Relaxed structures from a DFT study of a vacancy of Sc next to interstitial H in Sc2O3 (Ia-3); on the Sc site with 6 O at 2.08 to 2.16 Å

They can include metastable forms, forms that only their symmetry keeps from distorting, and reference structures, such as a clean host or a free molecule. Many lattices were held, and may come from another functional. Learned potentials proposed many of the starting structures, and made any amorphous part.

A supercell with the defect (1 H, 96 O and 63 Sc atoms, charge -2), relaxed in r2SCAN:
160
Lattice="9.8337 0 -9.8337 -9.8337 -9.8337 0 -9.8337 0 -9.8337" pbc="T T T"
O -1.396 -1.286 -18.739
O -4.003 -3.524 -18.386
O -6.211 -5.853 -18.276
Sc -2.83 -4.916 -17.211
Sc -2.105 -0.008 -17.216
Sc -9.833 -7.377 -16.855
Sc -4.922 -2.456 -16.857
O -3.643 -0.933 -16.152
O -8.542 -8.892 -16.141
O -6.212 -3.981 -16.146
O -5.858 -8.448 -16.036
O -4.003 -6.313 -16.037
O -0.973 -1.355 -16.047
O -11.223 -8.531 -15.689
O -8.437 -6.205 -15.691
O -3.535 -3.623 -15.689
Sc -2.45 -7.019 -14.753
Sc -2.452 -2.102 -14.756
Sc -0.002 -0.01 -14.76
Sc -7.381 -7.73 -14.745
Sc -9.827 -4.915 -14.742
Sc -4.922 -4.916 -14.747
Sc -7.378 -2.811 -14.744
Sc 4.91 -0.004 -14.745
O -13.349 -8.545 -13.812
O -3.531 -8.547 -13.813
O -6.32 -6.204 -13.817
O -1.421 -3.613 -13.788
O 1.4 -1.281 -13.81
O -8.9 -8.434 -13.461
O -10.756 -6.307 -13.461
O -5.854 -3.516 -13.464
O -3.973 -1.389 -13.46
O -6.209 -8.896 -13.358
O -0.973 -6.312 -13.449
O -3.643 -5.85 -13.357
O -8.545 -3.977 -13.355
O -1.284 -0.927 -13.357
O 1.289 -3.974 -13.336
Sc 0 -2.464 -12.652
Sc -4.925 -7.365 -12.641
Sc -7.736 -9.824 -12.283
Sc -2.815 -9.832 -12.291
Sc -11.924 -4.916 -12.271
Sc -7.02 -4.917 -12.269
Sc -2.106 -4.914 -12.301
Sc -2.805 0 -12.29
Sc -0.009 -7.371 -11.954
Sc 4.909 -2.463 -11.951
Sc -9.814 -7.361 -11.914
Sc -4.912 -2.462 -11.934
O -11.117 -8.899 -11.224
O -1.294 -8.893 -11.23
O 1.291 -5.856 -11.233
O -8.536 -5.843 -11.232
O -3.616 -3.97 -11.227
O -6.196 -0.93 -11.238
O 3.626 -0.941 -11.234
O -13.808 -8.441 -11.121
O -3.983 -8.437 -11.125
O -5.843 -6.294 -11.133
O -10.807 -3.517 -11.137
O -0.924 -3.524 -11.116
O -8.907 -1.363 -11.143
O 0.934 -1.393 -11.121
O -8.428 -8.545 -10.771
O -11.249 -6.214 -10.788
O -1.386 -6.205 -10.764
O -6.294 -3.619 -10.775
O 3.514 -3.631 -10.789
O -3.516 -1.285 -10.767
O 6.301 -1.291 -10.78
Sc -14.756 -9.833 -9.842
Sc -9.824 -9.811 -9.822
Sc -4.923 -9.825 -9.833
Sc -12.28 -7.729 -9.827
Sc -2.458 -7.728 -9.83
Sc 2.454 -7.023 -9.84
Sc -9.797 -4.932 -9.754
Sc -4.94 -4.93 -9.805
Sc 0.001 -4.921 -9.841
Sc -12.283 -2.812 -9.833
Sc -2.452 -2.816 -9.839
Sc -7.401 -2.112 -9.833
Sc 2.455 -2.104 -9.841
Sc -9.834 -0.005 -9.829
Sc -7.39 -6.964 -9.737
O -8.588 -3.496 -9.086
O -6.317 -8.554 -8.891
O -16.147 -8.541 -8.898
O -13.37 -6.21 -8.899
O -3.479 -6.2 -8.884
O 1.401 -3.631 -8.899
O -1.387 -1.299 -8.896
O -9.003 -6.445 -8.641
O 3.978 -1.4 -8.551
O -3.628 -8.901 -8.456
O -10.805 -8.472 -8.535
O -0.936 -8.434 -8.543
O 0.938 -6.311 -8.545
O -3.962 -3.513 -8.537
O -5.839 -1.385 -8.546
O -13.476 -8.901 -8.433
O -6.13 -5.872 -8.444
O -11.162 -3.982 -8.428
O -1.279 -3.983 -8.437
O -8.535 -0.897 -8.436
O 1.294 -0.947 -8.443
Sc -14.754 -7.378 -7.729
Sc -4.932 -7.352 -7.727
Sc -9.786 -2.517 -7.733
Sc 0.002 -2.455 -7.733
Sc -11.927 -9.819 -7.376
Sc -7.018 -9.828 -7.372
Sc -2.804 -4.916 -7.372
Sc 2.104 -4.916 -7.376
Sc -7.02 -0.006 -7.379
H -6.529 -4.634 -7.061
Sc -9.782 -7.307 -7.014
Sc -4.888 -2.428 -7.044
O -6.186 -4.027 -6.363
O -8.538 -8.933 -6.315
O -11.161 -5.843 -6.319
O -1.279 -5.848 -6.308
O -3.627 -0.932 -6.308
O -5.848 -8.445 -6.203
O -3.962 -6.308 -6.192
O 0.938 -3.523 -6.208
O -0.939 -1.399 -6.208
O -8.99 -3.382 -6.1
O -6.302 -1.317 -5.863
O 3.524 -1.294 -5.851
O -11.23 -8.545 -5.845
O -3.528 -3.619 -5.847
O -8.587 -6.327 -5.65
Sc -9.809 -4.901 -4.986
Sc -7.441 -2.827 -4.961
Sc -9.833 -9.825 -4.923
Sc -4.922 -9.83 -4.916
Sc -7.399 -7.723 -4.924
Sc -2.443 -7.023 -4.91
Sc -4.885 -4.938 -4.883
Sc -2.453 -2.103 -4.915
O -6.283 -6.211 -3.977
O -1.39 -3.628 -3.992
O 1.393 -1.297 -3.985
O -5.848 -3.53 -3.662
O -8.907 -8.472 -3.608
O -3.981 -1.395 -3.631
O -6.197 -8.899 -3.51
O -3.614 -5.861 -3.514
O -1.294 -0.94 -3.522
Sc -4.916 -7.386 -2.809
Sc -0.006 -2.461 -2.799
Sc -7.025 -4.919 -2.481
Sc 2.102 0 -2.459
O -3.644 -3.984 -1.402
O -5.856 -6.317 -1.29
O -8.442 -8.537 -0.934
Sc -4.921 -4.917 -0.007
